Relaxed surfaces of Hf11N6Au6 (Cmcm)

Miller indices refer to the conventional cell with roughly a = 3.2 Å, b = 96.3 Å, c = 4.5 Å. A slab's termination, or an adsorbate's site, needn't be the most stable one. Unless it was free, the lattice is the bulk crystal's, which may come from another functional.

A (010) slab (12 Au, 22 Hf and 12 N atoms), relaxed in r2SCAN with the first 38 atoms held:
46
Lattice="3.2082 0 0 0 4.5326 0 0 0 61.2558" pbc="T T F"
Au 0 3.399 12.361
Hf 1.604 1.133 13.411
N 0 1.133 15.014
Hf 0 3.399 15.124
Hf 1.604 1.133 16.575
N 1.604 3.399 16.703
N 0 1.133 18.201
Hf 0 3.399 18.329
Hf 1.604 1.133 19.784
N 1.604 3.399 19.881
Hf 0 3.399 21.484
Au 1.604 1.133 22.551
Au 1.604 3.399 24.124
Hf 0 1.133 25.164
N 1.604 1.133 26.71
Hf 1.604 3.399 26.937
Hf 0 1.133 28.254
N 0 3.399 28.482
Hf 1.604 3.399 30.025
Au 0 1.133 31.066
Au 0 3.399 32.647
Hf 1.604 1.133 33.688
N 0 1.133 35.231
Hf 0 3.399 35.459
Hf 1.604 1.133 36.776
N 1.604 3.399 37.003
Hf 0 3.399 38.55
Au 1.604 1.133 39.589
Au 1.604 3.399 41.163
Hf 0 1.133 42.229
N 1.604 1.133 43.832
Hf 1.604 3.399 43.93
Hf 0 1.133 45.384
N 0 3.399 45.512
N 1.604 1.133 47.01
Hf 1.604 3.399 47.139
Hf 0 1.133 48.589
N 0 3.399 48.699
Au 0 3.399 7.662
Au 1.604 1.133 8.206
Hf 1.604 3.399 9.963
Au 0 1.133 10.767
Hf 1.604 3.399 50.287
Au 0 1.133 51.354
Au 0 3.399 53.144
Hf 1.604 1.133 53.626
